Relaxed point defects in Pt9Sc8Ca2 (P4/mmm)

Each is one defect in a periodic cell, named by the atoms that it adds and removes. Nearby atoms may have rearranged, and its site needn't be the most stable one. Unless it was free, the lattice is the bulk crystal's, which may come from another functional.

One interstitial He atom (Ca10HePt45Sc40), relaxed in r2SCAN with the lattice free:
96
Lattice="6.6708 -3.3327 0.2435 3.3375 6.6711 -0.0811 0.8047 -0.8062 32.7997" pbc="T T T"
Pt 3.299 6.577 -0.08
Pt 3.366 3.313 0.009
Pt 3.38 0.071 0.097
Pt 6.608 3.395 0.089
Pt 6.767 -0.04 0.173
Sc 1.645 1.7 1.619
Sc 4.97 5.049 1.621
Sc 4.984 1.707 1.702
Sc 4.976 -1.634 1.773
Sc 8.307 1.7 1.78
Pt 3.258 3.434 3.239
Pt 3.262 0.036 3.323
Pt 6.641 3.376 3.323
Pt 6.558 0.08 3.403
Pt 6.623 -3.198 3.484
Sc 1.562 1.786 4.823
Sc 4.893 5.121 4.823
Sc 4.893 1.786 4.904
Sc 4.894 -1.553 4.991
Sc 8.231 1.783 4.987
Pt 3.192 3.487 6.427
Pt 3.188 0.17 6.501
Pt 6.505 3.503 6.502
Pt 6.537 0.155 6.593
Pt 6.512 -3.199 6.675
Sc 1.475 1.864 8.019
Sc 4.812 5.201 8.02
Sc 4.811 1.863 8.1
Sc 4.81 -1.471 8.181
Sc 8.146 1.866 8.184
Pt 3.104 0.23 9.641
Pt 3.105 3.577 9.566
Pt 6.442 3.561 9.646
Pt 6.436 0.233 9.744
Pt 6.439 -3.089 9.824
Sc 1.397 1.947 11.229
Sc 4.727 5.283 11.235
Sc 4.737 1.935 11.316
Sc 4.729 -1.398 11.391
Sc 8.067 1.944 11.406
Pt 3.029 0.307 12.749
Pt 3.044 3.646 12.678
Pt 6.354 3.642 12.758
Pt 6.365 -3.006 12.949
Pt 6.365 0.289 12.869
Ca 4.639 5.354 14.606
Ca 4.591 -1.312 14.706
Ca 4.666 2.028 14.684
Ca 8.051 -1.316 14.793
Ca 7.989 2.025 14.76
He 6.237 -1.253 16.577
Ca 2.852 3.813 18.133
Ca 2.847 0.492 18.22
Ca 6.178 3.844 18.211
Ca 6.182 0.556 18.348
Ca 6.178 -2.904 18.437
Pt 4.465 2.219 20.138
Pt 4.472 5.528 20.059
Pt 4.487 -1.131 20.194
Pt 7.8 2.208 20.231
Pt 7.781 -1.128 20.273
Sc 2.76 3.901 21.501
Sc 2.766 0.573 21.573
Sc 6.107 3.913 21.583
Sc 6.095 0.573 21.669
Sc 6.105 -2.765 21.752
Pt 4.403 5.619 23.172
Pt 4.396 -1.059 23.318
Pt 4.388 2.284 23.252
Pt 7.734 2.279 23.338
Pt 7.721 -1.055 23.398
Sc 2.688 0.652 24.796
Sc 6.025 3.988 24.797
Sc 6.023 0.651 24.878
Sc 6.024 -2.683 24.962
Sc 9.359 0.655 24.96
Pt 4.309 5.68 26.313
Pt 4.32 2.358 26.392
Pt 4.317 -0.958 26.469
Pt 7.669 -0.977 26.55
Pt 7.632 2.372 26.476
Sc 2.61 0.737 27.993
Sc 5.942 4.071 27.994
Sc 5.94 0.737 28.075
Sc 5.941 -2.601 28.15
Sc 9.278 0.734 28.156
Pt 4.258 5.831 29.489
Pt 4.226 2.459 29.577
Pt 4.23 -0.936 29.663
Pt 7.521 -0.882 29.737
Pt 7.608 2.413 29.66
Sc 2.532 0.812 31.197
Sc 5.857 4.161 31.196
Sc 5.868 0.819 31.281
Sc 5.861 -2.521 31.369
Sc 9.19 0.811 31.36
